Relaxed crystal structures

SrRh4As12 (Im-3), relaxed in r2SCAN:
{"group": "Im-3", "cell": {"a": 8.604}, "sites": [["Sr", "2a", 0, 0, 0], ["Rh", "8c", 0.25, 0.25, 0.25], ["As", "24g", 0, 0.1478, 0.3503]]}

CaRu2As2 (I4/mmm), relaxed in r2SCAN:
{"group": "I4/mmm", "cell": {"a": 4.179, "c": 10.365}, "sites": [["Ca", "2a", 0, 0, 0], ["Ru", "4d", 0, 0.5, 0.25], ["As", "4e", 0, 0, 0.3664]]}

SmAgAs2 (Pnma), relaxed in r2SCAN:
{"group": "Pnma", "cell": {"a": 21.194, "b": 3.994, "c": 4.03}, "sites": [["Sm", "4c", 0.1143, 0.25, 0.2287], ["Ag", "4c", 0.2501, 0.25, 0.7272], ["As", "4c", 0.0017, 0.25, 0.7024], ["As", "4c", 0.3402, 0.25, 0.2281]]}

TaFeAs (Pnma), relaxed in r2SCAN:
{"group": "Pnma", "cell": {"a": 6.289, "b": 3.715, "c": 7.152}, "sites": [["Ta", "4c", 0.0214, 0.25, 0.1772], ["Fe", "4c", 0.1464, 0.25, 0.565], ["As", "4c", 0.2746, 0.25, 0.8789]]}

K2Ni12As7 (P-6), relaxed in r2SCAN:
{"group": "P-6", "cell": {"a": 9.474, "c": 3.797}, "sites": [["K", "1a", 0, 0, 0], ["K", "1d", "1/3", "2/3", 0.5], ["Ni", "3j", 0.1013, 0.3841, 0], ["Ni", "3j", 0.3919, 0.2079, 0], ["Ni", "3k", 0.0401, 0.7529, 0.5], ["Ni", "3k", 0.5566, 0.1291, 0.5], ["As", "1e", "2/3", "1/3", 0], ["As", "3j", 0.0668, 0.6211, 0], ["As", "3k", 0.2696, 0.0358, 0.5]]}

K2Ni12As7 (P-6), relaxed in PBEsol:
{"group": "P-6", "cell": {"a": 9.403, "c": 3.773}, "sites": [["K", "1a", 0, 0, 0], ["K", "1d", "1/3", "2/3", 0.5], ["Ni", "3j", 0.1033, 0.3834, 0], ["Ni", "3j", 0.3909, 0.2069, 0], ["Ni", "3k", 0.0395, 0.7523, 0.5], ["Ni", "3k", 0.5568, 0.1299, 0.5], ["As", "1e", "2/3", "1/3", 0], ["As", "3j", 0.0661, 0.6173, 0], ["As", "3k", 0.2674, 0.035, 0.5]]}

BaAuAs (P63/mmc), relaxed in r2SCAN:
{"group": "P6_3/mmc", "cell": {"a": 4.574, "c": 9.127}, "sites": [["Ba", "2a", 0, 0, 0], ["Au", "2c", "1/3", "2/3", 0.25], ["As", "2d", "1/3", "2/3", 0.75]]}

MgCuAs (Pnma), relaxed in r2SCAN:
{"group": "Pnma", "cell": {"a": 13.443, "b": 3.956, "c": 7.347}, "sites": [["Mg", "4c", 0.1071, 0.25, 0.0575], ["Mg", "4c", 0.358, 0.25, 0.1725], ["Cu", "4c", 0.0665, 0.25, 0.4298], ["Cu", "4c", 0.3154, 0.25, 0.8012], ["As", "4c", 0.2532, 0.25, 0.4795], ["As", "4c", 0.5004, 0.25, 0.7491]]}
